Relaxed structures from a DFT study of one Ni atom on free-standing monolayer 1H-MoS2 with O in place of one S of the upper face

They can include metastable forms and reference structures, such as a clean host or a free molecule. Learned potentials proposed many of the starting structures, and made any amorphous part.

A slab (Mo27NiOS53, net moment 2 μB), relaxed in r2SCAN+rVV10:
82
Lattice="14.2758 8.2421 0 -14.2758 8.2421 0 0 0 17" pbc="T T F"
S 14.27 8.239 6.645
S -1.596 2.732 6.73
S 1.6 2.744 6.716
S 4.769 2.754 6.744
S -9.519 5.497 6.734
S -6.347 5.498 6.745
S -3.175 5.486 6.747
S 0 5.493 6.733
S 3.179 5.492 6.745
S -1.59 8.24 6.749
S 1.587 8.239 6.745
S -11.1 8.256 6.716
S -7.93 8.25 6.745
S 3.163 10.993 6.747
S 6.341 10.989 6.749
S 1.567 13.737 6.73
S -4.763 2.75 6.751
S 6.355 5.499 6.761
S 9.533 5.505 6.783
S -4.759 8.244 6.754
S 4.759 8.242 6.753
S 7.935 8.243 6.765
S 11.109 8.242 6.787
S -6.336 10.997 6.762
S -3.17 10.993 6.765
S -0.001 10.985 6.751
S -1.584 13.743 6.787
Mo 1.557 0.899 8.234
Mo -1.527 0.897 8.277
Mo 0.004 3.649 8.276
Mo -6.351 3.67 8.304
Mo -3.17 3.654 8.304
Mo 3.17 3.654 8.295
Mo 6.346 3.664 8.313
Mo -11.114 6.422 8.277
Mo -7.939 6.416 8.297
Mo -4.759 6.407 8.305
Mo -1.585 6.402 8.299
Mo 1.586 6.402 8.297
Mo 4.758 6.408 8.31
Mo 7.933 6.413 8.328
Mo -9.527 9.162 8.295
Mo -6.348 9.159 8.31
Mo -3.172 9.154 8.312
Mo 0.002 9.15 8.304
Mo 3.169 9.16 8.305
Mo 6.341 9.161 8.312
Mo 9.514 9.172 8.314
Mo -4.756 11.907 8.328
Mo -1.576 11.896 8.314
Mo 1.579 11.913 8.304
Mo 4.751 11.911 8.299
Mo 0.013 14.714 8.278
Mo 11.1 6.409 8.357
O 0.07 0.041 9.41
S -1.557 2.718 9.844
S 1.569 2.702 9.829
S -9.535 5.508 9.846
S 0.002 5.473 9.846
S -11.151 8.251 9.829
S 1.575 13.778 9.844
S 4.749 2.743 9.858
S -4.765 2.764 9.863
S -6.354 5.502 9.858
S -3.168 5.486 9.859
S 3.165 5.481 9.857
S 6.338 5.494 9.874
S 9.514 5.493 9.898
S -7.947 8.244 9.857
S -4.761 8.236 9.864
S -1.582 8.23 9.861
S 1.587 8.231 9.858
S 4.751 8.244 9.864
S 7.924 8.254 9.874
S -6.349 10.986 9.874
S -3.166 10.979 9.874
S 0.011 10.976 9.863
S 3.167 10.999 9.859
S 6.336 11 9.861
S 11.073 8.28 9.956
S -1.569 13.692 9.956
Ni 12.93 7.467 10.355

A slab (Mo27NiOS53, net moment 2 μB), relaxed in r2SCAN+rVV10:
82
Lattice="14.2758 8.2421 0 -14.2758 8.2421 0 0 0 17" pbc="T T F"
S 14.272 8.241 6.387
S -1.596 2.735 6.526
S 1.595 2.737 6.522
S -9.515 5.493 6.543
S -0.001 5.498 6.543
S 11.105 8.249 6.549
S -11.109 8.256 6.522
S -1.58 13.736 6.549
S 1.57 13.735 6.526
S -4.765 2.749 6.555
S 4.764 2.751 6.554
S -6.346 5.498 6.56
S -3.175 5.489 6.559
S 3.174 5.489 6.558
S 6.346 5.497 6.57
S 9.518 5.496 6.576
S -7.936 8.247 6.558
S -4.759 8.244 6.569
S -1.591 8.242 6.564
S 1.588 8.241 6.56
S 4.759 8.242 6.57
S 7.932 8.243 6.571
S -6.343 10.991 6.57
S -3.172 10.99 6.571
S -0.002 10.984 6.555
S 3.166 10.991 6.559
S 6.342 10.986 6.564
Mo -1.508 0.883 8.045
Mo 1.522 0.879 8.035
Mo 0.01 14.737 8.045
Mo -3.167 3.647 8.107
Mo 0.001 3.647 8.079
Mo 3.164 3.646 8.104
Mo -6.348 3.667 8.116
Mo 6.342 3.662 8.124
Mo -11.117 6.42 8.079
Mo -7.941 6.414 8.11
Mo -4.759 6.406 8.12
Mo -1.585 6.402 8.112
Mo 1.584 6.402 8.11
Mo 4.752 6.406 8.122
Mo 7.927 6.42 8.131
Mo 11.118 6.419 8.085
Mo -9.537 9.161 8.104
Mo -6.353 9.156 8.122
Mo -3.171 9.158 8.128
Mo 0.002 9.155 8.116
Mo 3.168 9.161 8.12
Mo 6.345 9.16 8.128
Mo 9.52 9.169 8.115
Mo -4.753 11.899 8.13
Mo -1.576 11.904 8.115
Mo 1.575 11.919 8.107
Mo 4.751 11.912 8.112
O 0.008 0.005 9.12
S -1.549 2.696 9.635
S 1.555 2.684 9.631
S -11.174 8.247 9.631
S 1.56 13.796 9.635
S 4.742 2.739 9.668
S -4.755 2.754 9.67
S -9.541 5.51 9.656
S -6.354 5.499 9.672
S -3.165 5.477 9.669
S 0 5.467 9.656
S 3.159 5.474 9.669
S 6.335 5.495 9.681
S 9.489 5.479 9.732
S -7.956 8.242 9.668
S -4.762 8.238 9.678
S -1.582 8.232 9.674
S 1.585 8.234 9.672
S 4.752 8.242 9.678
S 7.943 8.252 9.683
S 11.171 8.314 9.693
S -6.35 10.982 9.681
S -3.158 10.996 9.683
S 0.007 10.991 9.67
S 3.16 11.006 9.669
S 6.337 10.999 9.674
S -1.49 13.76 9.693
Ni 11.141 6.432 10.613

A slab (Mo27NiOS53, net moment 2 μB), relaxed in r2SCAN+rVV10:
82
Lattice="14.2758 8.2421 0 -14.2758 8.2421 0 0 0 17" pbc="T T F"
S -0.001 0.009 6.645
S -9.52 5.498 6.733
S -6.346 5.501 6.748
S 6.344 5.501 6.748
S 9.518 5.498 6.733
S -11.114 8.261 6.73
S -7.939 8.251 6.746
S 7.937 8.251 6.746
S 11.112 8.261 6.73
S -6.342 10.992 6.744
S -3.168 10.988 6.744
S -0.001 10.98 6.744
S 3.165 10.988 6.744
S 6.34 10.992 6.744
S -1.577 13.729 6.715
S 1.575 13.729 6.715
S -1.584 2.745 6.787
S 1.581 2.745 6.787
S -4.763 2.753 6.75
S 4.761 2.753 6.75
S -3.172 5.493 6.765
S -0.001 5.478 6.783
S 3.17 5.493 6.765
S -4.759 8.244 6.753
S -1.586 8.233 6.761
S 1.583 8.233 6.761
S 4.756 8.244 6.753
Mo -0.001 14.689 8.234
Mo -6.354 3.668 8.303
Mo -3.187 3.661 8.314
Mo 3.185 3.661 8.314
Mo 6.352 3.668 8.303
Mo -7.941 6.416 8.298
Mo -4.764 6.415 8.311
Mo -1.588 6.41 8.328
Mo 1.586 6.41 8.328
Mo 4.762 6.415 8.311
Mo 7.938 6.416 8.298
Mo -12.737 9.118 8.278
Mo 12.735 9.118 8.278
Mo -9.528 9.163 8.304
Mo -6.349 9.163 8.304
Mo -3.172 9.162 8.309
Mo -0.001 9.159 8.313
Mo 3.17 9.162 8.309
Mo 6.347 9.163 8.304
Mo 9.525 9.163 8.304
Mo -4.752 11.912 8.296
Mo -1.58 11.914 8.294
Mo 1.577 11.914 8.294
Mo 4.75 11.912 8.296
Mo -3.159 14.659 8.276
Mo 3.157 14.659 8.276
Mo -0.001 3.669 8.357
O -0.001 16.405 9.41
S -9.538 5.507 9.845
S 9.536 5.507 9.845
S -11.145 8.234 9.843
S 11.143 8.234 9.843
S -1.556 13.776 9.828
S 1.554 13.776 9.828
S -6.359 5.5 9.86
S -3.186 5.497 9.873
S -0.001 5.502 9.898
S 3.184 5.497 9.873
S 6.356 5.5 9.86
S -7.942 8.245 9.858
S 7.94 8.245 9.858
S -4.764 8.25 9.864
S -1.589 8.251 9.873
S 1.587 8.251 9.873
S 4.762 8.25 9.864
S -9.501 10.989 9.863
S -6.336 10.997 9.857
S -3.165 11.005 9.856
S -0.001 11.003 9.858
S 3.163 11.005 9.856
S 6.334 10.997 9.857
S 9.498 10.989 9.863
S -1.635 2.758 9.956
S 1.633 2.758 9.956
Ni -0.001 1.555 10.355

A slab (Mo27NiOS53, net moment 2 μB), relaxed in r2SCAN+rVV10:
82
Lattice="14.2758 8.2421 0 -14.2758 8.2421 0 0 0 17" pbc="T T F"
Ni -1.628 0.939 6.405
S -14.221 8.21 7.209
S 1.605 2.743 7.419
S -1.596 2.806 7.366
S 11.047 8.221 7.366
S -11.094 8.254 7.431
S -1.574 13.722 7.419
S 1.58 13.722 7.43
S -4.773 2.755 7.455
S -9.514 5.492 7.462
S -6.349 5.501 7.478
S -3.181 5.504 7.469
S 0.006 5.513 7.454
S 3.176 5.495 7.473
S 6.341 5.495 7.479
S -7.932 8.245 7.477
S -4.762 8.245 7.485
S -1.589 8.244 7.479
S 1.589 8.245 7.48
S 4.754 8.242 7.485
S 7.918 8.244 7.469
S -9.508 10.991 7.467
S -6.347 10.985 7.48
S -3.172 10.986 7.473
S 0.003 10.98 7.467
S 3.169 10.988 7.477
S 6.337 10.989 7.478
S -4.772 13.722 7.454
Mo -1.517 0.875 8.926
Mo 1.527 0.883 8.927
Mo -0.002 14.719 8.927
Mo 3.167 3.647 9.011
Mo -6.348 3.664 9.027
Mo -3.178 3.652 9.004
Mo 0.012 3.65 8.975
Mo 6.344 3.662 9.034
Mo -11.122 6.42 8.991
Mo -7.941 6.414 9.031
Mo -4.76 6.41 9.037
Mo -1.585 6.403 9.024
Mo 1.585 6.406 9.028
Mo 4.756 6.407 9.037
Mo 7.937 6.413 9.024
Mo -9.534 9.16 9.019
Mo -6.351 9.158 9.04
Mo -3.171 9.161 9.037
Mo -0.001 9.158 9.034
Mo 3.169 9.162 9.04
Mo 6.344 9.158 9.037
Mo 9.524 9.168 9.004
Mo -4.755 11.908 9.028
Mo -1.575 11.917 9.011
Mo 1.576 11.918 9.019
Mo 4.75 11.911 9.031
Mo -3.156 14.647 8.975
O -0.005 0.002 9.984
S -1.551 2.672 10.51
S 1.551 2.68 10.529
S -11.182 8.249 10.54
S 11.185 8.249 10.51
S -1.546 13.8 10.529
S 1.54 13.8 10.54
S -4.746 2.739 10.57
S 4.743 2.741 10.58
S -9.548 5.512 10.574
S -6.352 5.494 10.588
S -3.164 5.472 10.579
S 0 5.461 10.566
S 3.163 5.472 10.583
S 6.352 5.497 10.589
S 9.546 5.511 10.566
S -7.955 8.245 10.588
S -4.759 8.242 10.595
S -1.585 8.234 10.588
S 1.582 8.237 10.591
S 4.758 8.241 10.595
S 7.954 8.246 10.58
S -6.342 10.995 10.591
S -3.158 11.008 10.582
S -0.003 11.005 10.58
S 3.158 11.008 10.588
S 6.342 10.995 10.588

A slab (Mo27NiOS53, net moment 2 μB), relaxed in r2SCAN+rVV10:
82
Lattice="14.2758 8.2421 0 -14.2758 8.2421 0 0 0 17" pbc="T T F"
Ni 12.667 7.314 6.549
S 0.135 0.079 6.962
S 10.984 8.338 7.137
S -1.564 13.586 7.136
S -1.599 2.782 7.23
S 1.609 13.71 7.229
S -4.791 2.781 7.305
S 1.621 2.765 7.27
S 4.77 2.755 7.319
S -9.502 5.49 7.306
S -6.351 5.504 7.336
S -3.18 5.503 7.322
S 0.003 5.511 7.306
S 3.177 5.498 7.33
S 6.33 5.494 7.323
S 9.478 5.473 7.257
S -7.926 8.245 7.33
S -4.764 8.233 7.34
S -1.588 8.232 7.332
S 1.59 8.233 7.336
S 4.747 8.243 7.34
S -11.071 8.265 7.269
S 7.893 8.254 7.309
S 0.012 10.945 7.305
S -6.353 10.978 7.323
S -3.181 10.951 7.308
S 3.175 10.98 7.322
S 6.334 10.994 7.333
Mo -1.527 0.897 8.677
Mo 11.109 6.414 8.73
Mo 0.012 14.715 8.677
Mo 1.538 0.888 8.759
Mo -3.169 3.648 8.847
Mo 0.002 3.646 8.818
Mo -11.118 6.423 8.818
Mo 9.506 9.176 8.84
Mo -1.576 11.887 8.84
Mo 1.574 11.917 8.847
Mo -6.355 3.671 8.886
Mo 3.174 3.653 8.868
Mo 6.347 3.665 8.882
Mo -7.942 6.417 8.886
Mo -4.761 6.404 8.895
Mo -1.585 6.397 8.881
Mo 1.586 6.399 8.886
Mo 4.756 6.409 8.893
Mo 7.933 6.415 8.853
Mo -3.173 9.149 8.888
Mo 0.001 9.146 8.886
Mo -9.526 9.165 8.868
Mo -6.348 9.158 8.893
Mo 3.165 9.161 8.895
Mo 6.336 9.162 8.888
Mo -4.753 11.906 8.853
Mo 4.747 11.914 8.881
O 14.263 8.235 9.744
S -1.55 2.642 10.339
S 11.193 8.239 10.279
S -1.545 13.816 10.279
S 1.513 13.822 10.339
S 1.55 2.673 10.373
S 4.751 2.743 10.434
S -0.003 5.446 10.419
S -6.357 5.497 10.449
S -3.163 5.458 10.432
S 3.166 5.473 10.443
S 6.365 5.501 10.434
S 9.576 5.529 10.365
S -11.186 8.248 10.373
S -7.954 8.249 10.442
S -1.586 8.229 10.444
S 1.581 8.232 10.449
S 7.954 8.243 10.418
S -6.329 11.004 10.434
S -3.16 11.01 10.418
S -0.003 11.008 10.417
S 3.145 11.017 10.432
S 6.333 10.998 10.444
S 9.531 10.979 10.417
S 4.715 13.76 10.419
S -4.759 8.239 10.451
S 4.755 8.244 10.451

A slab (Mo27NiOS53, net moment 2 μB), relaxed in r2SCAN+rVV10:
82
Lattice="14.2758 8.2421 0 -14.2758 8.2421 0 0 0 17" pbc="T T F"
Ni -0.001 1.856 6.547
S -0.001 16.326 6.963
S -1.73 2.801 7.138
S 1.727 2.801 7.138
S -11.069 8.234 7.231
S 11.067 8.234 7.231
S -6.354 5.5 7.334
S -3.203 5.52 7.31
S -0.001 5.538 7.259
S 3.2 5.52 7.311
S 6.352 5.5 7.334
S -7.922 8.243 7.324
S -4.765 8.25 7.342
S 4.763 8.25 7.342
S 7.92 8.243 7.324
S -1.594 8.254 7.325
S 1.591 8.254 7.325
S -9.473 10.999 7.307
S -6.336 10.989 7.338
S -3.173 10.982 7.332
S -0.001 10.974 7.321
S 3.171 10.982 7.332
S 6.333 10.989 7.338
S 9.471 10.999 7.307
S -4.772 13.724 7.308
S -1.585 13.696 7.271
S 1.582 13.696 7.271
S 4.769 13.724 7.308
Mo -0.001 3.655 8.731
Mo -12.738 9.114 8.679
Mo 12.735 9.114 8.679
Mo -3.195 3.662 8.842
Mo 3.192 3.662 8.842
Mo -9.534 9.161 8.848
Mo 9.531 9.161 8.848
Mo -3.157 14.657 8.819
Mo -0.001 14.707 8.762
Mo 3.154 14.657 8.819
Mo -7.945 6.415 8.882
Mo -4.767 6.414 8.89
Mo -1.59 6.404 8.855
Mo 1.588 6.404 8.855
Mo 4.765 6.414 8.89
Mo 7.942 6.415 8.882
Mo -6.351 9.161 8.897
Mo -3.173 9.159 8.895
Mo -0.001 9.153 8.884
Mo 3.171 9.159 8.895
Mo 6.349 9.161 8.897
Mo -7.921 11.909 8.888
Mo -4.75 11.91 8.888
Mo -1.577 11.908 8.87
Mo 1.575 11.908 8.87
Mo 4.747 11.91 8.888
Mo 7.918 11.909 8.888
O -0.001 0.013 9.746
S -1.54 2.67 10.281
S 1.537 2.67 10.281
S -11.214 8.261 10.34
S 11.212 8.261 10.34
S -4.743 2.739 10.419
S 4.741 2.739 10.419
S -0.001 5.426 10.367
S -9.559 5.52 10.42
S -6.358 5.499 10.446
S -3.162 5.473 10.42
S 3.16 5.473 10.42
S 6.356 5.499 10.446
S 9.557 5.52 10.42
S -1.583 8.22 10.436
S 1.58 8.22 10.436
S -7.969 8.25 10.434
S 7.967 8.25 10.434
S -3.157 11.004 10.444
S -0.001 10.996 10.436
S 3.155 11.004 10.444
S -1.541 13.804 10.375
S 1.539 13.804 10.375
S -4.762 8.242 10.453
S 4.76 8.243 10.453
S -6.339 10.997 10.451
S 6.336 10.997 10.451

A slab (Mo27NiOS53), relaxed in r2SCAN+rVV10:
82
Lattice="14.2758 8.2421 0 -14.2758 8.2421 0 0 0 17" pbc="T T F"
S 14.01 8.222 6.779
S 3.116 5.642 6.948
S -10.776 8.117 6.928
S -7.642 8.088 6.933
S 10.895 8.187 6.906
S -1.695 2.756 6.967
S 1.516 2.793 6.993
S -6.254 5.407 7.009
S 6.262 5.44 7.022
S -3.156 5.491 7.01
S 9.424 5.45 6.986
S -0.038 5.56 6.988
S -4.656 8.219 7.019
S 7.825 8.194 6.999
S -1.567 8.284 7.016
S 1.552 8.317 7.02
S 4.705 8.269 7.026
S 9.473 10.945 6.994
S -6.376 10.957 7.024
S -3.186 11.002 7.011
S 3.14 11.036 7.027
S 6.329 10.956 7.016
S -0.007 11.054 7.014
S -1.64 13.735 6.969
S 4.843 13.68 7.022
S 1.559 13.841 7.007
S -9.64 10.883 7.085
Ni 0.601 1.187 8.42
Mo 12.458 9.062 8.44
Mo -3.221 3.636 8.549
Mo -0.108 3.742 8.534
Mo 11.008 6.397 8.513
Mo 9.418 9.103 8.544
Mo -11.374 9.725 8.54
Mo -0.114 14.774 8.48
Mo 3.057 3.96 8.567
Mo -7.785 6.321 8.577
Mo -11.015 6.388 8.555
Mo -4.704 6.377 8.58
Mo -1.587 6.445 8.572
Mo 4.699 6.435 8.581
Mo 7.851 6.37 8.562
Mo 1.542 6.485 8.575
Mo -9.096 8.864 8.568
Mo -6.227 9.107 8.581
Mo 6.297 9.142 8.579
Mo -3.13 9.178 8.58
Mo -0.012 9.226 8.58
Mo 3.13 9.206 8.585
Mo 7.937 11.843 8.573
Mo -7.983 11.853 8.574
Mo -4.795 11.889 8.565
Mo -1.612 11.946 8.558
Mo 4.769 11.883 8.58
Mo 1.558 11.998 8.568
O 13.93 8.208 9.551
S -9.65 10.877 10.048
S -1.653 2.667 10.055
S 1.474 2.717 10.078
S -6.255 5.401 10.148
S 6.278 5.443 10.125
S -3.145 5.461 10.128
S -0.04 5.519 10.133
S 9.464 5.478 10.106
S -4.655 8.218 10.145
S 7.861 8.194 10.127
S 10.994 8.192 10.097
S -1.566 8.277 10.142
S 1.546 8.311 10.143
S 4.711 8.267 10.141
S 9.5 10.924 10.119
S -6.369 10.969 10.125
S -3.18 11.026 10.127
S 6.336 10.958 10.142
S -0.016 11.077 10.127
S 3.131 11.052 10.133
S 4.825 13.694 10.12
S -1.625 13.813 10.072
S 1.517 13.911 10.07
S 3.108 5.627 10.204
S -10.816 8.127 10.171
S -7.657 8.091 10.221

A slab (Mo27NiOS53, net moment 2 μB), relaxed in r2SCAN+rVV10:
82
Lattice="14.2758 8.2421 0 -14.2758 8.2421 0 0 0 17" pbc="T T F"
S 0.013 0.008 6.488
S 1.613 2.746 6.616
S -1.586 2.757 6.621
S 4.776 2.756 6.645
S -9.498 5.5 6.64
S 0.014 5.51 6.636
S 3.189 5.498 6.649
S 9.525 5.499 6.636
S -11.09 8.261 6.613
S 11.109 8.26 6.621
S -3.153 10.997 6.65
S 0.014 10.994 6.645
S -1.558 13.738 6.616
S 1.59 13.739 6.613
S -4.748 2.757 6.662
S -6.329 5.5 6.661
S -3.161 5.496 6.658
S 6.359 5.504 6.654
S -4.745 8.249 6.659
S -1.574 8.249 6.654
S -7.92 8.251 6.652
S 1.602 8.252 6.652
S 4.774 8.251 6.66
S 7.949 8.255 6.658
S -6.332 10.994 6.652
S 3.185 10.999 6.652
S 6.362 10.997 6.662
Mo -1.517 0.892 8.095
Mo -12.726 9.132 8.127
Mo 0.018 14.72 8.127
Mo -6.331 3.671 8.222
Mo -3.158 3.659 8.214
Mo 0.022 3.661 8.172
Mo 3.182 3.656 8.198
Mo 6.358 3.669 8.208
Mo -11.104 6.427 8.172
Mo -7.924 6.42 8.208
Mo -4.744 6.417 8.216
Mo -1.57 6.413 8.207
Mo 1.6 6.414 8.202
Mo 4.771 6.414 8.211
Mo 7.951 6.419 8.207
Mo -9.52 9.166 8.197
Mo -6.335 9.166 8.212
Mo -3.156 9.169 8.211
Mo 0.015 9.167 8.208
Mo 3.184 9.17 8.212
Mo 6.36 9.165 8.217
Mo 9.541 9.171 8.214
Mo -4.741 11.915 8.202
Mo -1.562 11.924 8.198
Mo 1.592 11.927 8.197
Mo 4.767 11.918 8.208
Mo -3.145 14.658 8.173
O -14.255 8.246 9.262
S 1.573 2.692 9.723
S 0.02 5.483 9.749
S -11.156 8.252 9.725
S -4.725 13.749 9.75
S -1.532 13.8 9.723
S 1.565 13.801 9.725
S -4.735 2.749 9.777
S 4.763 2.748 9.758
S -1.527 2.757 9.796
S -9.528 5.517 9.751
S -6.337 5.508 9.772
S -3.153 5.495 9.767
S 3.179 5.486 9.759
S 6.362 5.501 9.765
S -1.57 8.247 9.765
S 1.599 8.246 9.763
S 4.769 8.248 9.769
S 7.954 8.249 9.768
S 11.139 8.21 9.796
S -7.936 8.253 9.762
S -4.745 8.254 9.769
S -6.328 11 9.763
S -3.148 11.012 9.76
S 0.015 11.009 9.758
S 3.174 11.012 9.762
S 6.351 11 9.772
Ni -1.363 0.803 10.512
